Relaxed structures: R3m GeTe(11-20) on Fm-3m SrO(100)

3 cells of GeTe(11-20) on 6 of SrO(100), with [1-100] along [011]; the film is strained by +1.6% and +0.7% in the plane and −0.5% along its normal. The learned potential PET-MAD placed the film on the substrate, for up to three pairs of terminations. DFT then relaxed up to 6 Å on each side of the interface, with the rest of the substrate held and the rest of the film rigid, and the same atoms of each slab alone.

The interface (33 Ge, 42 O, 42 Sr and 33 Te atoms), relaxed in r2SCAN+rVV10:
150
Lattice="7.2816 0 0 0 10.9224 0 0 0 53.76" pbc="T T F"
Sr 0 0 7.061
Sr 3.64 0 7.061
O 1.819 1.816 7.132
O 5.46 1.816 7.132
Sr 0 3.641 7.061
Sr 3.64 3.641 7.061
O 1.819 5.457 7.132
O 5.46 5.457 7.132
Sr 0 7.282 7.061
Sr 3.64 7.282 7.061
O 1.819 9.098 7.132
O 5.46 9.098 7.132
O 3.639 0.001 9.612
O 7.28 0.001 9.612
Sr 1.821 1.822 9.611
Sr 5.462 1.822 9.611
O 3.639 3.642 9.612
O 7.28 3.642 9.612
Sr 1.821 5.463 9.611
Sr 5.462 5.463 9.611
O 3.639 7.283 9.612
O 7.28 7.283 9.612
Sr 1.821 9.104 9.611
Sr 5.462 9.104 9.611
Sr 0 0 12.193
Sr 3.641 0 12.193
O 1.82 1.82 12.193
O 5.461 1.82 12.193
Sr 0 3.641 12.193
Sr 3.641 3.641 12.193
O 1.82 5.461 12.193
O 5.461 5.461 12.193
Sr 0 7.282 12.193
Sr 3.641 7.282 12.193
O 1.82 9.102 12.193
O 5.461 9.102 12.193
O 0 0 14.767
O 3.641 0 14.767
Sr 1.82 1.82 14.767
Sr 5.461 1.82 14.767
O 0 3.641 14.767
O 3.641 3.641 14.767
Sr 1.82 5.461 14.767
Sr 5.461 5.461 14.767
O 0 7.282 14.767
O 3.641 7.282 14.767
Sr 1.82 9.102 14.767
Sr 5.461 9.102 14.767
Sr 0 0 17.341
Sr 3.641 0 17.341
O 1.82 1.82 17.341
O 5.461 1.82 17.341
Sr 0 3.641 17.341
Sr 3.641 3.641 17.341
O 1.82 5.461 17.341
O 5.461 5.461 17.341
Sr 0 7.282 17.341
Sr 3.641 7.282 17.341
O 1.82 9.102 17.341
O 5.461 9.102 17.341
O 3.639 0.004 19.934
Sr 1.821 1.819 19.927
Sr 5.463 1.821 19.914
O 0.001 3.643 19.94
O 3.641 3.643 19.947
Sr 1.825 5.462 19.912
Sr 5.458 5.463 19.922
O 3.646 7.282 19.946
O 7.277 7.284 19.931
Sr 1.817 9.106 19.917
Sr 5.466 9.104 19.92
O 0.004 0.002 19.956
O 1.817 1.816 22.432
O 5.469 1.841 22.37
O 1.813 5.473 22.37
O 5.469 5.471 22.431
O 1.835 9.12 22.389
O 5.45 9.097 22.402
Sr 0.006 3.647 22.461
Sr 3.644 3.639 22.508
Sr 0.009 7.283 22.471
Sr 3.63 7.285 22.482
Sr 3.652 10.921 22.462
Sr 7.277 10.921 22.522
Te 4.912 1.168 25.728
Te 2.48 4.802 25.738
Te 0.076 8.462 25.79
Ge 5.202 6.913 25.893
Ge 2.733 10.559 25.945
Ge 0.33 3.245 25.951
Ge 3.741 3.283 27.632
Te 1.28 1.214 27.74
Te 6.147 4.84 27.71
Ge 1.34 6.924 27.66
Te 3.729 8.485 27.731
Ge 6.136 10.58 27.66
Te 4.902 1.227 29.89
Te 2.487 4.857 29.884
Te 0.056 8.506 29.885
Ge 0.166 3.442 29.972
Ge 5.016 7.082 29.965
Ge 2.593 10.712 29.977
Te 1.248 1.256 31.943
Ge 3.71 3.445 31.938
Te 6.103 4.897 31.943
Ge 1.283 7.086 31.938
Te 3.676 8.538 31.943
Ge 6.137 10.727 31.938
Te 4.889 1.256 34.02
Ge 0.069 3.445 34.015
Te 2.462 4.897 34.02
Ge 4.924 7.086 34.015
Te 0.035 8.538 34.02
Ge 2.497 10.727 34.015
Te 1.248 1.256 36.096
Ge 3.71 3.445 36.092
Te 6.103 4.897 36.096
Ge 1.283 7.086 36.092
Te 3.676 8.538 36.096
Ge 6.137 10.727 36.092
Te 4.889 1.256 38.173
Ge 0.069 3.445 38.169
Te 2.462 4.897 38.173
Ge 4.924 7.086 38.169
Te 0.035 8.538 38.173
Ge 2.497 10.727 38.169
Ge 3.71 3.445 40.245
Ge 1.283 7.086 40.245
Ge 6.137 10.727 40.245
Te 1.248 1.256 40.25
Te 6.103 4.897 40.25
Te 3.676 8.538 40.25
Ge 0.154 3.444 42.239
Ge 5.009 7.085 42.239
Ge 2.581 10.726 42.239
Te 4.907 1.226 42.315
Te 2.48 4.867 42.315
Te 0.053 8.508 42.315
Te 1.272 1.194 44.497
Te 6.126 4.835 44.497
Te 3.699 8.476 44.497
Ge 3.745 3.243 44.677
Ge 1.318 6.884 44.677
Ge 6.173 10.525 44.677
Ge 0.275 3.24 46.288
Ge 5.129 6.881 46.288
Ge 2.702 10.522 46.288
Te 4.886 1.176 46.553
Te 2.459 4.817 46.553
Te 0.032 8.458 46.553

The strained slab of R3m GeTe(11-20) alone (33 Ge and 33 Te atoms), relaxed in r2SCAN+rVV10:
66
Lattice="7.2816 0 0 0 10.9224 0 0 0 34.56" pbc="T T F"
Te 4.946 1.194 6.903
Te 2.519 4.835 6.903
Te 0.092 8.475 6.903
Ge 0.371 3.279 7.114
Ge 5.225 6.92 7.114
Ge 2.798 10.56 7.114
Ge 3.81 3.268 8.762
Ge 1.383 6.909 8.762
Ge 6.237 10.55 8.762
Te 1.343 1.212 8.907
Te 6.198 4.853 8.907
Te 3.771 8.493 8.907
Te 4.964 1.242 11.061
Te 2.537 4.883 11.061
Te 0.11 8.524 11.061
Ge 0.223 3.469 11.159
Ge 5.078 7.11 11.159
Ge 2.651 10.751 11.159
Te 1.307 1.281 13.13
Ge 3.769 3.47 13.125
Te 6.161 4.922 13.13
Ge 1.342 7.111 13.125
Te 3.734 8.562 13.13
Ge 6.196 10.752 13.125
Te 4.948 1.281 15.206
Ge 0.128 3.47 15.202
Te 2.521 4.922 15.206
Ge 4.982 7.111 15.202
Te 0.093 8.562 15.206
Ge 2.555 10.752 15.202
Te 1.307 1.281 17.283
Ge 3.769 3.47 17.279
Te 6.161 4.922 17.283
Ge 1.342 7.111 17.279
Te 3.734 8.562 17.283
Ge 6.196 10.752 17.279
Te 4.948 1.281 19.36
Ge 0.128 3.47 19.355
Te 2.521 4.922 19.36
Ge 4.982 7.111 19.355
Te 0.093 8.562 19.36
Ge 2.555 10.752 19.355
Te 1.307 1.281 21.437
Ge 3.769 3.47 21.432
Te 6.161 4.922 21.437
Ge 1.342 7.111 21.432
Te 3.734 8.562 21.437
Ge 6.196 10.752 21.432
Ge 0.213 3.469 23.425
Ge 5.067 7.11 23.425
Ge 2.64 10.751 23.425
Te 4.966 1.251 23.502
Te 2.539 4.892 23.502
Te 0.112 8.533 23.502
Te 1.331 1.219 25.684
Te 6.185 4.86 25.684
Te 3.758 8.5 25.684
Ge 3.804 3.268 25.864
Ge 1.377 6.909 25.864
Ge 6.231 10.55 25.864
Ge 0.333 3.265 27.475
Ge 5.188 6.906 27.475
Ge 2.76 10.546 27.475
Te 4.945 1.201 27.74
Te 2.518 4.842 27.74
Te 0.09 8.483 27.74
